Relaxed structures from a DFT study of Os on W's site in W (Im-3m)

They can include metastable forms and reference structures, such as a clean host or a free molecule. Learned potentials proposed many of the starting structures, and made any amorphous part.

A periodic cell (OsW215), relaxed in r2SCAN:
216
Lattice="-9.507 9.507 9.507 9.507 -9.507 9.507 9.507 9.507 -9.507" pbc="T T T"
W 7.918 7.918 -7.918
W 6.336 6.336 -6.336
W 9.507 6.342 -6.342
W 6.342 9.507 -6.342
W 4.753 4.753 -4.753
W 7.922 4.753 -4.753
W 11.091 4.753 -4.753
W 4.753 7.922 -4.753
W 7.923 7.923 -4.756
W 4.753 11.091 -4.753
W 3.171 3.171 -3.171
W 6.338 3.169 -3.169
W 9.507 3.168 -3.168
W 12.676 3.169 -3.169
W 3.169 6.338 -3.169
W 6.338 6.338 -3.169
W 9.507 6.338 -3.17
W 3.168 9.507 -3.168
W 6.338 9.507 -3.17
W 3.169 12.676 -3.169
W 1.589 1.589 -1.589
W 4.751 1.584 -1.584
W 7.922 1.584 -1.584
W 11.092 1.584 -1.584
W 14.263 1.584 -1.584
W 1.584 4.751 -1.584
W 4.754 4.754 -1.585
W 7.922 4.753 -1.585
W 11.092 4.753 -1.585
W 1.584 7.922 -1.584
W 4.753 7.922 -1.585
W 7.923 7.923 -1.585
W 1.584 11.092 -1.584
W 4.753 11.092 -1.585
W 1.584 14.263 -1.584
Os 0 0 0
W 3.148 0 0
W 6.33 0 0
W 9.507 0 0
W 12.684 0 0
W 15.866 0 0
W 0 3.148 0
W 3.165 3.165 0
W 6.337 3.169 0
W 9.507 3.169 0
W 12.677 3.169 0
W 0 6.33 0
W 3.169 6.337 0
W 6.339 6.339 0
W 9.507 6.338 0
W 0 9.507 0
W 3.169 9.507 0
W 6.338 9.507 0
W 0 12.684 0
W 3.169 12.677 0
W 0 15.866 0
W 1.589 -1.589 1.589
W 4.751 -1.584 1.584
W 7.922 -1.584 1.584
W 11.092 -1.584 1.584
W 14.263 -1.584 1.584
W -1.589 1.589 1.589
W 1.589 1.589 1.589
W 4.751 1.584 1.584
W 7.922 1.584 1.584
W 11.092 1.584 1.584
W 14.263 1.584 1.584
W -1.584 4.751 1.584
W 1.584 4.751 1.584
W 4.754 4.754 1.585
W 7.922 4.753 1.585
W 11.092 4.753 1.585
W -1.584 7.922 1.584
W 1.584 7.922 1.584
W 4.753 7.922 1.585
W 7.923 7.923 1.585
W -1.584 11.092 1.584
W 1.584 11.092 1.584
W 4.753 11.092 1.585
W -1.584 14.263 1.584
W 1.584 14.263 1.584
W 0 0 3.148
W 3.171 -3.171 3.171
W 6.338 -3.169 3.169
W 9.507 -3.168 3.168
W 12.676 -3.169 3.169
W 3.165 0 3.165
W 6.337 0 3.169
W 9.507 0 3.169
W 12.677 0 3.169
W -3.171 3.171 3.171
W 0 3.165 3.165
W 3.171 3.171 3.171
W 6.338 3.169 3.169
W 9.507 3.168 3.168
W 12.676 3.169 3.169
W -3.169 6.338 3.169
W 0 6.337 3.169
W 3.169 6.338 3.169
W 6.338 6.338 3.169
W 9.507 6.338 3.17
W -3.168 9.507 3.168
W 0 9.507 3.169
W 3.168 9.507 3.168
W 6.338 9.507 3.17
W -3.169 12.676 3.169
W 0 12.677 3.169
W 3.169 12.676 3.169
W 4.753 -4.753 4.753
W 7.922 -4.753 4.753
W 11.091 -4.753 4.753
W 1.584 -1.584 4.751
W 4.754 -1.585 4.754
W 7.922 -1.585 4.753
W 11.092 -1.585 4.753
W -1.584 1.584 4.751
W 1.584 1.584 4.751
W 4.754 1.585 4.754
W 7.922 1.585 4.753
W 11.092 1.585 4.753
W -4.753 4.753 4.753
W -1.585 4.754 4.754
W 1.585 4.754 4.754
W 4.753 4.753 4.753
W 7.922 4.753 4.753
W 11.091 4.753 4.753
W -4.753 7.922 4.753
W -1.585 7.922 4.753
W 1.585 7.922 4.753
W 4.753 7.922 4.753
W 7.923 7.923 4.756
W -4.753 11.091 4.753
W -1.585 11.092 4.753
W 1.585 11.092 4.753
W 4.753 11.091 4.753
W 6.336 -6.336 6.336
W 9.507 -6.342 6.342
W 3.169 -3.169 6.338
W 6.338 -3.169 6.338
W 9.507 -3.17 6.338
W 0 0 6.33
W 3.169 0 6.337
W 6.339 0 6.339
W 9.507 0 6.338
W -3.169 3.169 6.338
W 0 3.169 6.337
W 3.169 3.169 6.338
W 6.338 3.169 6.338
W 9.507 3.17 6.338
W -6.336 6.336 6.336
W -3.169 6.338 6.338
W 0 6.339 6.339
W 3.169 6.338 6.338
W 6.336 6.336 6.336
W 9.507 6.342 6.342
W -6.342 9.507 6.342
W -3.17 9.507 6.338
W 0 9.507 6.338
W 3.17 9.507 6.338
W 6.342 9.507 6.342
W 7.918 -7.918 7.918
W 4.753 -4.753 7.922
W 7.923 -4.756 7.923
W 1.584 -1.584 7.922
W 4.753 -1.585 7.922
W 7.923 -1.585 7.923
W -1.584 1.584 7.922
W 1.584 1.584 7.922
W 4.753 1.585 7.922
W 7.923 1.585 7.923
W -4.753 4.753 7.922
W -1.585 4.753 7.922
W 1.585 4.753 7.922
W 4.753 4.753 7.922
W 7.923 4.756 7.923
W -7.918 7.918 7.918
W -4.756 7.923 7.923
W -1.585 7.923 7.923
W 1.585 7.923 7.923
W 4.756 7.923 7.923
W 7.918 7.918 7.918
W 6.342 -6.342 9.507
W 3.168 -3.168 9.507
W 6.338 -3.17 9.507
W 0 0 9.507
W 3.169 0 9.507
W 6.338 0 9.507
W -3.168 3.168 9.507
W 0 3.169 9.507
W 3.168 3.168 9.507
W 6.338 3.17 9.507
W -6.342 6.342 9.507
W -3.17 6.338 9.507
W 0 6.338 9.507
W 3.17 6.338 9.507
W 6.342 6.342 9.507
W 4.753 -4.753 11.091
W 1.584 -1.584 11.092
W 4.753 -1.585 11.092
W -1.584 1.584 11.092
W 1.584 1.584 11.092
W 4.753 1.585 11.092
W -4.753 4.753 11.091
W -1.585 4.753 11.092
W 1.585 4.753 11.092
W 4.753 4.753 11.091
W 3.169 -3.169 12.676
W 0 0 12.684
W 3.169 0 12.677
W -3.169 3.169 12.676
W 0 3.169 12.677
W 3.169 3.169 12.676
W 1.584 -1.584 14.263
W -1.584 1.584 14.263
W 1.584 1.584 14.263
W 0 0 15.866
